Relaxed structures: amorphous Ti43Al37Zr20 oxide

A learned potential made each cell by melting and quenching, and DFT then relaxed it at 0 K.

A cell of the glass, with its volume free (Al14O67Ti16Zr7), relaxed in r2SCAN+rVV10:
104
Lattice="10.4668 0 0 0 10.4668 0 0 0 10.4668" pbc="T T T"
O 1.881 4.04 0.053
Ti 1.94 5.94 0.211
O 8.827 7.338 0.188
Zr 2.141 9.186 0.247
Zr 8.703 9.623 0.298
O 4.268 10.072 0.312
O 3.412 2.184 0.491
O 9.763 2.691 0.543
Zr 5.277 1.535 0.627
Zr 1.314 2.187 0.689
Ti 6.091 4.761 0.775
O 6.011 6.673 0.779
O 3.048 7.358 0.938
O 7.984 4.588 0.973
O 7.947 0.937 1.315
Ti 9.491 5.768 1.338
O 0.185 9.606 1.421
Al 4.548 6.896 1.731
Ti 8.354 2.89 1.817
O 0.941 6.003 1.78
O 6.306 3.07 1.904
O 4.423 5.167 2.084
O 2.59 9.752 2.244
O 7.991 8.948 2.313
O 1.247 1.645 2.55
O 5.491 0.743 2.602
O 9.608 4.071 2.646
O 9.501 6.906 2.782
O 5.003 8.169 2.81
Ti 4.269 9.751 2.949
Ti 7.742 0.118 3.114
Ti 0.732 10.207 3.096
Al 3.441 4.677 3.529
O 7.129 6.102 3.521
Al 8.017 7.585 3.502
O 7.715 2.063 3.611
Al 5.707 2.374 3.615
O 3.911 2.857 3.58
O 1.764 4.064 3.626
Ti 0.855 6.887 3.567
O 2.715 6.671 3.693
O 9.506 0.383 3.839
O 0.721 8.582 3.97
Al 2.141 2.283 4.089
Al 0.054 4.137 4.197
O 1.936 0.464 4.492
O 6.792 9.886 4.451
O 6.078 3.78 4.681
Al 7.364 4.929 4.761
O 3.999 9.516 4.761
Ti 9.085 1.985 5.044
O 0.383 2.515 4.982
O 0.179 5.789 4.961
O 8.838 3.927 5.064
O 5.401 1.453 5.239
O 3.986 5.158 5.188
O 8.366 7.937 5.225
Zr 3.747 7.238 5.429
O 2.848 2.321 5.834
Ti 5.58 10.205 5.814
O 5.557 7.937 6
Ti 2.523 10.342 6.135
Zr 4.675 3.357 6.158
O 2.168 8.559 6.266
O 7.284 5.734 6.361
O 8.671 1.339 6.612
Ti 7.334 7.596 6.596
Al 10.386 5.515 6.722
O 1.19 4.351 6.997
O 4.144 10.45 7.144
O 1.214 0.6 7.245
O 6.473 2.771 7.222
Ti 1.718 2.707 7.284
O 3.192 6.628 7.324
O 6.682 10.026 7.339
O 5.233 4.825 7.531
O 0.293 7.014 7.521
O 9.13 4.714 7.731
Ti 7.114 4.432 7.905
Al 1.924 7.749 7.889
Ti 7.443 1.296 8.102
O 3.26 2.993 8.203
O 8.184 7.483 8.256
Al 4.496 6.146 8.383
Al 0.129 0.455 8.688
O 0.311 2.414 8.666
O 5.496 7.55 8.699
O 2.969 8.902 8.855
Zr 5.029 9.57 8.913
O 7.93 3.033 9.092
Al 9.859 7.386 9.056
O 8.825 0.625 9.166
O 10.239 9.178 9.211
O 5.964 0.996 9.3
Ti 9.611 3.698 9.28
O 6.864 5.436 9.427
O 3.644 5.472 9.749
O 1.268 7.333 9.687
Al 3.544 3.66 9.822
Al 7.016 7.27 9.773
O 1.389 0.558 10.017
O 10.227 5.37 10.049
O 6.913 9.074 10.096
O 5.31 3.512 10.153

A cell of the glass, with its volume free (Al12O62Ti15Zr7), relaxed in r2SCAN+rVV10:
96
Lattice="10.261 0 0 0 10.261 0 0 0 10.261" pbc="T T T"
O 8.337 6.053 0.034
Ti 9.416 7.585 0.006
Ti 3.501 9.393 0.032
O 0.399 4.717 0.162
Ti 8.85 4.31 0.605
Ti 4.394 5.032 0.558
O 4.692 6.96 0.602
O 7.153 3.456 0.698
O 7.569 0.724 0.877
O 7.822 8.382 0.978
O 5.211 9.355 1.21
Ti 1.41 3.65 1.323
O 0.426 7.555 1.268
O 0.067 0.08 1.672
O 9.993 2.876 1.8
O 3.091 4.623 1.84
O 2.735 9.18 1.813
Zr 6.217 7.427 1.929
O 5.773 5.327 2.033
Ti 8.181 9.978 2.188
O 8.524 4.957 2.261
O 2.127 2.075 2.402
Ti 6.625 3.727 2.457
O 5.216 2.659 2.592
Al 4.294 9.42 2.71
Zr 0.915 8.646 2.825
O 0.947 4.727 3.036
Ti 0.397 1.491 3.131
O 9.137 8.425 3.189
O 6.72 9.503 3.217
Al 3.713 2.135 3.308
O 4.664 7.814 3.283
O 8.837 0.853 3.559
Al 9.552 4.2 3.552
Al 2.6 4.826 3.555
O 3.969 0.45 3.839
O 7.755 3.322 3.97
O 7.037 7.004 4.056
O 1.044 0.113 4.322
O 10.184 2.714 4.44
O 3.212 3.426 4.417
O 0.689 7.36 4.426
O 3.172 6.037 4.649
Ti 8.856 7.237 4.551
O 9.054 5.36 4.864
Al 8.602 1.886 5.045
O 5.604 4.879 5
Al 7.061 9.506 4.959
Zr 5.097 6.965 5.128
O 7.126 0.905 5.473
Al 2.045 7.089 5.493
O 3.016 8.537 5.568
O 4.84 2.055 5.665
Ti 7.361 4.595 5.665
O 5.609 8.914 5.714
O 8.419 8.621 5.755
Zr 3.994 10.245 5.911
Al 0.872 0.237 6.144
Ti 4.307 3.743 6.057
O 8.055 2.992 6.421
O 9.642 1.1 6.543
O 7.42 5.933 6.78
O 2.373 0.848 6.882
Ti 6.325 1.742 6.987
O 4.581 6.628 7.047
O 0.537 8.968 7.005
O 1.761 6.434 7.061
O 5.845 3.641 7.256
O 3.106 3.631 7.42
O 0.365 3.685 7.526
Ti 8.831 9.126 7.647
O 4.9 0.719 7.664
Ti 9.294 2.65 7.936
O 7.441 10.179 7.905
Al 1.36 7.854 8.095
O 8.199 7.662 8.426
Zr 1.527 4.943 8.593
Al 7.669 5.953 8.564
Zr 3.194 1.904 8.764
O 6.8 1.998 8.817
O 8.212 4.166 8.785
Ti 4.571 7.009 8.801
O 0.367 6.739 9.011
O 2.831 8.24 8.976
O 5.235 8.704 9.055
Al 6.353 3.697 9.162
O 6.004 5.583 9.172
O 9.819 1.804 9.42
O 3.254 5.659 9.415
O 9.819 9.297 9.399
Zr 6.292 0.132 9.695
O 2.028 0.373 9.74
O 2.101 3.137 9.887
O 4.7 3.47 9.861
O 4.37 0.832 10.067
Al 0.313 0.426 10.174

A cell of the glass, with its volume free (Al14O65Ti15Zr7), relaxed in r2SCAN+rVV10:
101
Lattice="10.4142 0 0 0 10.4142 0 0 0 10.4142" pbc="T T T"
O 6.337 2.98 0.037
O 4.532 5.71 0.09
O 8.796 1.467 0.411
O 10.15 9.621 0.434
O 0.867 1.936 0.456
Al 9.833 2.886 0.596
Ti 2.661 5.597 0.572
O 1.65 7.117 0.574
O 9.492 6.959 0.754
O 3.411 0.762 0.922
Al 8.938 5.327 0.909
Al 2.566 2.475 0.987
Zr 5.651 4.397 1.131
O 1.545 4.295 1.225
O 7.836 8.935 1.3
O 7.28 5.715 1.381
O 5.309 7.765 1.402
O 6.717 0.711 1.65
O 3.888 3.587 1.747
Ti 8.703 0.206 1.835
O 9.569 3.984 1.963
Ti 7.138 7.487 2.189
Zr 0.566 8.011 2.185
O 2.505 8.858 2.271
O 3.351 6.166 2.523
Al 2.986 0.152 2.626
O 2.158 1.742 2.716
O 10.021 9.713 2.811
Al 0.676 4.445 2.878
Ti 4.159 7.943 2.909
O 0.308 6.17 3.03
O 4.633 9.97 3.044
O 8.917 1.455 3.212
O 5.664 4.623 3.205
Ti 6.185 0.511 3.456
Ti 3.771 4.57 3.565
O 8.429 7.336 3.558
O 5.963 7.598 3.737
O 2.065 3.939 3.86
O 7.523 9.805 3.944
O 6.629 2.201 4.061
O 8.029 4.871 4.195
Al 9.431 6.05 4.319
O 0.828 8.38 4.354
O 2.439 0.127 4.483
Ti 2.058 1.985 4.618
O 10.245 4.274 4.567
O 3.965 2.78 4.713
O 3.582 7.888 4.744
Zr 8.636 2.817 4.78
Zr 9.782 10.222 4.753
O 0.268 1.756 4.907
Ti 6.39 5.168 4.926
O 4.393 5.419 5.14
Ti 7.08 8.346 5.233
O 5.439 0.491 5.374
Ti 2.223 8.812 5.44
Ti 5.404 2.344 5.663
O 8.811 8.723 5.831
O 8.508 1.087 6.015
O 6.715 3.697 6.01
O 10.16 6.369 5.976
O 6.875 6.593 6.024
Al 0.329 4.697 6.255
O 0.594 9.647 6.478
O 2.142 1.871 6.71
O 6.213 8.937 6.714
O 9.367 3.801 6.918
O 1.938 4.534 6.89
Zr 3.572 5.986 6.956
Al 9.923 7.862 6.971
O 3.223 9.899 6.951
O 2.182 7.561 7.092
Ti 4.928 10.313 7.115
O 4.719 1.801 7.319
Al 1.51 0.405 7.468
O 4.402 4.288 7.597
Al 8.7 0.895 7.747
Ti 3.119 3.098 7.846
Al 6.77 6.896 7.899
O 8.509 7.356 7.956
O 4.943 6.951 8.076
O 10.357 1.018 8.313
Ti 8.161 3.919 8.313
O 7.606 2.153 8.369
O 7.017 5.182 8.429
O 0.213 8.126 8.661
O 8.007 10.145 8.902
Ti 1.966 7.678 9.038
O 5.13 0.087 9.135
O 2.454 5.932 9.058
O 1.976 10.323 9.161
O 2.942 2.903 9.599
O 6.757 7.639 9.618
Zr 8.726 8.333 9.756
O 3.598 8.423 9.8
Al 0.459 0.51 9.94
O 9.19 4.181 9.923
Al 3.574 10.183 9.93
Zr 6.729 1.101 10.026
Al 5.055 7.366 9.96

A cell of the glass, with its volume free (Al12O62Ti15Zr7), relaxed in r2SCAN+rVV10:
96
Lattice="10.2845 0 0 0 10.2845 0 0 0 10.2845" pbc="T T T"
O 2.322 9.598 0.368
O 0.008 7.5 0.619
O 9.951 10.199 0.716
O 9.286 4.541 0.826
O 1.998 1.788 0.912
O 7.602 9.553 0.924
Al 1.658 8.018 0.958
Ti 0.937 3.272 1.112
Zr 8.516 1.083 1.639
Al 5.845 9.683 1.675
Al 2.891 0.478 1.835
O 5.057 4.088 1.796
O 7.394 5.865 1.85
O 7.702 3.042 1.975
O 2.204 4.263 2.129
O 6.446 0.958 2.293
O 4.117 9.438 2.258
O 10.206 2.686 2.606
Ti 8.417 4.643 2.635
O 2.025 7.598 2.632
O 4.598 6.653 2.694
Ti 3.651 4.953 2.834
Al 6.334 6.787 2.85
O 6.501 8.516 2.852
O 1.596 0.001 2.96
O 3.791 1.665 2.953
Zr 5.977 2.738 3.135
Al 3.644 8.073 3.296
O 8.855 10.275 3.404
O 10.142 5.065 3.582
O 9.952 8.003 3.859
Ti 0.835 6.575 4.011
O 7.253 4.147 4.119
Ti 0.399 9.973 4.144
O 4.375 3.919 4.182
O 2.643 5.844 4.239
Al 0.456 3.175 4.253
O 7.334 6.696 4.317
Zr 8 8.62 4.338
Ti 3.604 2.086 4.681
O 0.232 1.392 4.877
O 5.545 1.818 4.95
O 2.1 3.239 4.964
O 3.93 8.395 5.015
O 5.127 6.007 5.531
O 1.427 9.094 5.492
O 6.512 9.014 5.713
O 9.872 3.585 5.822
Ti 6.961 5.348 5.776
O 0.795 6.427 5.847
O 3.041 0.875 6.007
Zr 3.321 4.997 5.957
Al 5.249 7.731 6.199
O 9.035 9.144 6.177
Al 9.701 1.894 6.349
Al 3.081 9.389 6.31
O 8.627 5.919 6.427
O 8.079 1.385 6.46
Al 5.799 2.411 6.605
O 4.096 3.119 6.665
O 6.675 3.902 6.765
Ti 10.055 5.061 7.001
Ti 7.38 10.08 6.996
Zr 0.432 8.265 7.101
Ti 2.404 2.291 7.32
O 6.449 6.802 7.31
O 3.274 6.442 7.42
O 4.54 8.881 7.386
O 1.862 4.241 7.464
O 0.605 1.588 7.589
O 5.933 1.024 7.66
O 2.157 9.108 7.891
O 0.53 6.488 8.307
O 9.289 4.429 8.564
O 10.069 9.374 8.707
O 7.5 9.625 8.73
O 2.81 1.49 8.764
Ti 2.491 5.602 8.867
Ti 6.697 6.35 9.021
Zr 3.906 8.637 9.274
Al 6.275 0.84 9.399
O 3.914 4.626 9.359
Zr 0.968 0.692 9.515
O 8.332 7.052 9.519
O 6.886 4.48 9.616
Al 8.495 3.389 9.815
O 5.392 7.223 9.79
O 7.717 1.765 9.96
O 5.156 2.153 9.982
Ti 9.956 5.894 9.954
O 10.097 2.379 10.115
O 2.679 7.135 10.068
Ti 8.845 8.876 10.066
Ti 5.249 3.824 10.249
O 1.227 4.859 10.154
O 5.213 9.908 10.24

A cell of the glass, with its volume free (Al14O65Ti15Zr7), relaxed in r2SCAN+rVV10:
101
Lattice="10.2689 0 0 0 10.2689 0 0 0 10.2689" pbc="T T T"
Ti 8.057 2.916 0.09
Al 4.66 3.899 0.065
O 9.408 7.637 0.144
Al 2.648 8.212 0.099
O 7.17 5.819 0.428
Al 0.036 9.16 0.403
Ti 7.356 0.039 0.715
O 6.336 3.194 0.726
O 4.226 8.759 0.74
O 4.755 5.664 1.105
Ti 9.006 6.058 1.054
O 2.01 6.979 1.133
O 8.615 1.447 1.226
Zr 2.509 2.063 1.188
O 8.989 4.03 1.267
O 5.794 0.6 1.449
O 1.5 3.984 1.533
Ti 2.996 5.431 1.648
O 3.929 3.495 1.808
Al 6.29 5.771 2.086
O 0.157 9.098 2.185
Al 4.432 9.754 2.2
O 7.936 9.624 2.298
O 1.191 1.155 2.385
O 10.248 6.079 2.418
O 7.81 6.71 2.541
O 3.738 1.091 2.625
Zr 5.546 2.44 2.688
Ti 9.591 0.461 2.87
O 6.392 4.233 3.106
O 2.895 9.053 3.051
Zr 10.184 3.97 3.16
Zr 1.265 7.574 3.19
O 2.993 6.214 3.259
O 5.441 9.034 3.426
O 5.546 6.373 3.679
Al 2.325 0.599 3.828
O 9.569 2.163 3.839
Al 7.058 9.745 3.888
O 6.437 1.183 4.165
O 8.741 4.863 4.205
Ti 8.402 6.627 4.314
Zr 4.167 7.701 4.433
O 2.265 2.372 4.531
O 8.741 10.262 4.457
O 1.098 4.79 4.579
O 0.845 0.07 4.748
O 9.966 7.547 4.716
O 4.959 3.11 4.826
Ti 5.861 4.973 4.965
O 7.347 8.341 4.958
O 2.171 7.783 5.063
O 3.591 0.377 5.18
Al 9.661 1.196 5.469
Al 6.365 2.065 5.741
Ti 3.426 2.423 5.817
O 7.177 6.157 5.804
O 4.544 5.908 5.919
O 6.997 3.713 6.126
O 4.992 8.585 6.211
Zr 0.719 8.772 6.194
O 0.025 2.699 6.315
Ti 1.16 4.448 6.311
O 7.968 1.533 6.504
Ti 6.706 7.863 6.581
O 3.013 4.032 6.658
O 9.542 5.034 6.815
Ti 3.747 10.045 6.878
O 5.148 1.604 7.003
O 10.08 0.313 7.118
Ti 8.547 3.429 7.168
O 2.527 1.423 7.338
O 2.381 9.062 7.263
O 1.561 6.062 7.354
O 7.585 9.196 7.595
Zr 3.732 5.704 7.892
O 10.031 8.018 7.866
Al 8.405 0.583 8.075
Ti 0.869 1.858 8.079
O 1.045 3.69 8.17
Ti 10.065 6.194 8.16
O 5.703 6.953 8.213
O 8.105 6.643 8.315
O 4.726 9.933 8.622
O 9.181 2.164 8.666
Al 5.256 1.375 8.794
O 7.793 4.076 8.761
O 5.257 4.6 8.786
Al 6.792 5.582 8.952
O 3.451 7.389 9.048
Al 8.409 8.283 8.981
O 6.967 1.194 9.253
Ti 5.153 8.349 9.4
O 9.022 9.912 9.639
O 2.945 4.694 9.812
O 0.025 5.386 9.813
O 1.213 2.191 9.938
O 4.137 2.177 9.875
Al 1.249 4.084 9.898
O 6.85 8.645 10.085
O 1.606 9.537 10.116

A cell of the glass, with its volume free (Al12O62Ti15Zr7), relaxed in r2SCAN+rVV10:
96
Lattice="10.3146 0 0 0 10.3146 0 0 0 10.3146" pbc="T T T"
Ti 8.6 1.366 0.148
Al 6.466 6.467 0.086
O 9.457 4.669 0.232
Zr 3.873 1.798 0.353
Ti 10.103 6.568 0.365
Ti 0.787 3.655 0.479
O 8.214 7.021 0.622
O 1.032 8.348 0.677
Ti 0.817 10.19 0.695
O 5.589 2.994 0.754
O 2.618 3.432 1.076
O 9.044 9.67 1.081
O 0.002 1.775 1.275
O 2.96 6.285 1.58
O 5.921 6.94 1.7
O 7.981 2.025 1.87
Al 6.683 3.231 2.103
O 3.951 1.101 2.222
O 7.329 4.834 2.187
O 0.005 6.68 2.224
O 6.268 9.917 2.301
O 1.753 10.166 2.257
Al 7.946 9.586 2.503
O 0.715 4.197 2.608
Al 2.612 4.552 2.582
Al 4.482 6.557 2.627
Zr 1.759 7.976 2.611
Al 9.564 1.687 2.988
Ti 7.282 6.455 3.015
O 3.849 8.266 2.98
O 4.314 4.841 3.09
Ti 4.748 9.858 3.201
Al 2.517 1.274 3.375
O 8.178 8.108 3.444
O 8.948 0.144 3.61
O 5.995 2.952 3.732
Ti 0.065 5.496 3.674
O 0.834 1.5 3.907
O 2.789 3.055 3.888
O 1.961 6.076 3.897
O 5.774 6.707 4.145
O 0.704 8.461 4.151
O 9.102 2.922 4.252
O 8.575 5.646 4.299
O 3.594 0.422 4.537
Al 4.418 3.66 4.478
Al 9.402 8.936 4.617
O 5.683 9.39 4.909
Ti 7.4 2.898 4.99
Zr 0.712 2.83 5.389
O 0.528 4.839 5.49
O 7.295 1.289 5.739
Ti 5.405 7.723 5.744
O 3.89 4.816 5.786
O 9.296 7.432 5.919
O 3.511 7.612 5.932
O 4.736 2.601 6.011
Zr 2.231 5.965 6.039
Zr 4.9 0.606 6.215
O 7.274 4.178 6.175
O 9.454 9.845 6.157
Ti 8.2 5.869 6.275
O 6.689 6.857 6.668
O 2.174 2.765 6.821
O 10.047 1.916 6.895
Al 3.711 3.645 7.207
O 1.352 7.342 7.182
Ti 10.008 8.388 7.347
O 3.222 0.357 7.398
Zr 8.332 0.771 7.431
O 4.936 8.92 7.355
Ti 2.838 8.689 7.502
O 9.069 5.296 7.733
O 1.139 9.59 7.719
O 6.211 0.776 7.831
O 2.937 5.212 8.03
O 8.205 9.093 8.005
Zr 1.382 1.289 8.118
O 4.363 3.053 8.79
Ti 5.738 9.68 8.946
O 8.245 2.536 9.06
Al 8.547 4.3 9.062
O 3.153 7.876 9.103
O 0.865 2.994 9.222
O 9.787 7.704 9.172
O 9.917 0.521 9.316
O 6.971 4.948 9.487
O 6.467 8.035 9.562
Al 5.465 4.076 9.683
Ti 3.015 6.158 9.666
Ti 8.269 8.673 9.848
O 7.332 0.139 9.903
O 2.128 0.809 10.034
O 4.769 5.663 10.033
O 4.602 0.032 10.067
O 1.299 5.559 10.184
